Relaxed structures: Cmcm BaCu4S3(011) on F-43m GaAs(110)

1 cell of BaCu4S3(011) on 3 of GaAs(110), with [100] along [1-10]; the film is strained by +1.7% and −3.0% in the plane and +1.1% along its normal. The learned potential PET-MAD placed the film on the substrate, for up to three pairs of terminations. DFT then relaxed up to 6 Å on each side of the interface, with the rest of the substrate held and the rest of the film rigid, and the same atoms of each slab alone.

The interface (36 As, 12 Ba, 48 Cu, 36 Ga and 36 S atoms), relaxed in r2SCAN+rVV10:
168
Lattice="3.9949 0 0 0 16.9491 0 0 0 61.44" pbc="T T F"
As 3.987 1.229 6.811
As 3.987 6.878 6.811
As 3.987 12.528 6.811
Ga 1.99 2.421 7.48
Ga 1.99 8.071 7.48
Ga 1.99 13.72 7.48
Ga 3.994 0.015 8.964
Ga 3.994 5.665 8.964
Ga 3.994 11.314 8.964
As 1.995 4.246 9.064
As 1.995 9.896 9.064
As 1.995 15.546 9.064
As 3.994 1.387 11.03
As 3.994 7.037 11.03
As 3.994 12.687 11.03
Ga 1.997 2.811 11.062
Ga 1.997 8.46 11.062
Ga 1.997 14.11 11.062
Ga 0 0 13.043
As 1.998 4.237 13.043
Ga 0 5.65 13.043
As 1.998 9.887 13.043
Ga 0 11.299 13.043
As 1.998 15.537 13.043
As 0 1.412 15.041
Ga 1.998 2.825 15.041
As 0 7.062 15.041
Ga 1.998 8.475 15.041
As 0 12.712 15.041
Ga 1.998 14.124 15.041
Ga 0 0 17.038
As 1.998 4.237 17.038
Ga 0 5.65 17.038
As 1.998 9.887 17.038
Ga 0 11.299 17.038
As 1.998 15.537 17.038
As 0 1.412 19.036
Ga 1.998 2.825 19.036
As 0 7.062 19.036
Ga 1.998 8.475 19.036
As 0 12.712 19.036
Ga 1.998 14.124 19.036
Ga 0 0 21.033
As 1.998 4.237 21.033
Ga 0 5.65 21.033
As 1.998 9.887 21.033
Ga 0 11.299 21.033
As 1.998 15.537 21.033
As 0 1.412 23.031
Ga 1.998 2.825 23.031
As 0 7.062 23.031
Ga 1.998 8.475 23.031
As 0 12.712 23.031
Ga 1.998 14.124 23.031
Ga 0 5.598 24.989
As 2.011 9.892 24.966
Ga 0.015 11.284 24.99
As 1.992 15.578 25.043
Ga 3.983 0.062 25.088
As 1.992 4.189 25.092
As 0.026 7.085 26.924
Ga 2.028 8.488 26.936
As 0.041 12.706 26.934
Ga 2.036 14.087 26.989
As 3.934 1.422 27.203
Ga 1.923 2.861 27.196
Ga 3.956 5.563 28.767
Ga 0.086 11.155 28.784
As 2.084 9.803 28.926
Ga 3.985 16.672 29.024
As 1.997 15.284 29.083
As 1.988 4.276 29.427
Cu 2.166 7.968 30.406
Cu 2.064 13.471 30.64
S 0.055 12.298 30.867
Cu 0.892 5.864 31.057
S 0.193 0.524 31.165
S 0.155 8.014 31.427
Cu 1.574 15.7 31.641
Ba 2.118 10.439 32.484
Ba 2.286 2.532 32.606
Cu 0.224 13.783 32.65
Cu 3.51 16.208 33.044
S 0.247 4.942 33.063
Cu 2.24 5.861 33.513
S 2.223 14.394 33.542
Cu 0.21 7.518 33.599
S 0.524 0.767 34.375
S 0.156 11.378 34.793
S 2.17 7.84 34.89
Cu 2.572 0.378 35.363
Cu 0.136 9.216 35.476
Cu 0.11 2.513 35.715
S 2.14 3.587 35.751
Cu 2.152 11.123 35.896
Ba 0.152 5.73 36.512
Ba 0.15 14.158 36.509
Cu 2.148 8.736 37.131
S 2.146 16.451 37.367
Cu 0.147 0.56 37.497
Cu 0.157 10.727 37.534
Cu 2.147 2.24 37.555
S 2.15 11.995 38.089
S 0.15 8.564 38.182
S 2.15 5.675 39.002
S 0.152 2.247 39.099
Cu 0.149 12.01 39.646
Cu 2.15 3.519 39.668
Cu 2.148 13.68 39.694
S 0.151 14.735 39.822
Cu 0.153 5.509 40.056
Ba 2.149 0.077 40.673
Ba 2.148 8.505 40.67
Cu 0.15 3.084 41.292
S 0.149 10.798 41.528
Cu 2.155 5.074 41.695
Cu 2.144 11.856 41.658
Cu 0.15 13.536 41.716
S 0.153 6.343 42.25
S 2.148 2.911 42.343
S 0.153 0.022 43.163
S 2.15 13.543 43.26
Cu 2.146 6.357 43.807
Cu 0.152 14.816 43.829
Cu 0.151 8.027 43.855
S 2.149 9.082 43.983
Cu 2.151 16.805 44.217
Ba 0.15 2.852 44.831
Ba 0.152 11.373 44.834
Cu 2.148 14.38 45.453
S 2.146 5.145 45.689
Cu 0.147 6.203 45.819
Cu 2.147 7.883 45.877
Cu 0.157 16.37 45.856
S 2.15 0.69 46.411
S 0.15 14.207 46.504
S 2.15 11.318 47.324
S 0.152 7.89 47.421
Cu 0.149 0.704 47.968
Cu 2.148 2.374 48.016
Cu 2.15 9.163 47.99
S 0.151 3.429 48.144
Cu 0.153 11.152 48.378
Ba 2.149 5.721 48.995
Ba 2.148 14.149 48.992
Cu 0.15 8.727 49.614
Cu 2.169 10.74 49.834
S 0.139 16.364 49.804
Cu 2.131 0.54 49.949
Cu 0.119 2.545 50.199
S 0.13 12.125 50.646
S 2.147 8.668 50.701
S 2.123 2.293 51.412
S 0.156 5.665 51.384
Cu 2.09 11.697 51.989
Cu 0.122 13.861 52.241
Cu 0.198 3.744 52.537
Cu 2.158 5.607 52.524
S 2.123 14.923 52.774
Ba 0.125 0.393 52.858
Ba 0.15 8.343 53.136
Cu 0.116 11.651 53.645
Cu 2.114 13.136 53.949
S 2.119 10.935 54.257
Cu 2.162 3.884 54.529
Cu 0.163 5.332 54.633
S 0.165 2.927 54.664
S 2.159 6.459 54.664

The strained slab of Cmcm BaCu4S3(011) alone (12 Ba, 48 Cu and 36 S atoms), relaxed in r2SCAN+rVV10:
96
Lattice="3.9949 0 0 0 16.9491 0 0 0 38.4" pbc="T T F"
S 1.97 0.25 7.346
S 3.959 13.665 7.269
Cu 1.963 14.802 7.331
Cu 3.963 16.297 7.556
S 3.856 9.175 7.653
Cu 1.847 8.408 8.137
Cu 3.89 7.037 8.339
Ba 1.944 11.818 8.69
Ba 2.091 2.709 9.164
S 0.047 5.168 9.371
Cu 0.038 14.476 9.444
Cu 1.93 16.303 9.499
Cu 1.989 6.244 9.799
Cu 3.45 9.031 9.889
S 0.106 0.745 10.578
S 2.063 14.313 10.587
S 0.024 11.152 11.192
S 2.218 7.851 11.438
Cu 2.104 0.53 11.825
Cu 0.151 2.422 12.106
Cu 0.292 9.067 12.111
S 2.147 3.567 12.211
Cu 2.046 11.147 12.338
Ba 0.159 5.75 12.992
Ba 0.158 14.178 12.989
Cu 2.156 8.757 13.611
S 2.154 16.471 13.847
Cu 0.155 0.58 13.977
Cu 2.155 2.26 14.035
Cu 0.165 10.747 14.014
S 2.158 12.016 14.569
S 0.158 8.584 14.662
S 2.158 5.695 15.482
S 0.16 2.267 15.579
Cu 2.158 3.54 16.148
Cu 0.157 12.03 16.126
Cu 2.156 13.7 16.174
S 0.159 14.755 16.302
Cu 0.161 5.529 16.536
Ba 2.157 0.098 17.153
Ba 2.155 8.525 17.15
Cu 0.158 3.104 17.772
S 0.156 10.819 18.008
Cu 2.152 11.877 18.138
Cu 2.162 5.094 18.175
Cu 0.158 13.557 18.196
S 0.161 6.363 18.73
S 2.155 2.931 18.823
S 0.161 0.042 19.643
S 2.157 13.563 19.739
Cu 2.154 6.377 20.287
Cu 0.159 8.047 20.335
Cu 0.16 14.836 20.309
S 2.157 9.102 20.463
Cu 2.158 16.825 20.697
Ba 0.158 2.873 21.311
Ba 0.159 11.394 21.314
Cu 2.156 14.4 21.933
S 2.154 5.166 22.169
Cu 0.155 6.224 22.299
Cu 0.165 16.39 22.336
Cu 2.155 7.904 22.357
S 2.158 0.71 22.891
S 0.158 14.227 22.984
S 2.158 11.338 23.804
S 0.16 7.91 23.901
Cu 0.157 0.725 24.448
Cu 2.156 2.394 24.496
Cu 2.158 9.183 24.47
S 0.159 3.449 24.624
Cu 0.161 11.172 24.858
Ba 2.157 5.741 25.475
Ba 2.155 14.169 25.472
Cu 0.158 8.747 26.094
Cu 2.177 10.76 26.314
S 0.146 16.385 26.284
Cu 2.139 0.56 26.429
Cu 0.127 2.565 26.679
S 0.138 12.145 27.126
S 2.155 8.688 27.181
S 2.131 2.313 27.892
S 0.164 5.685 27.864
Cu 2.098 11.718 28.468
Cu 0.129 13.881 28.721
Cu 0.206 3.764 29.017
Cu 2.165 5.628 29.004
Ba 0.133 0.413 29.338
S 2.131 14.943 29.253
Ba 0.157 8.363 29.615
Cu 0.124 11.671 30.124
Cu 2.122 13.156 30.429
S 2.126 10.956 30.737
Cu 2.17 3.904 31.009
S 0.173 2.947 31.143
Cu 0.171 5.352 31.113
S 2.167 6.479 31.143
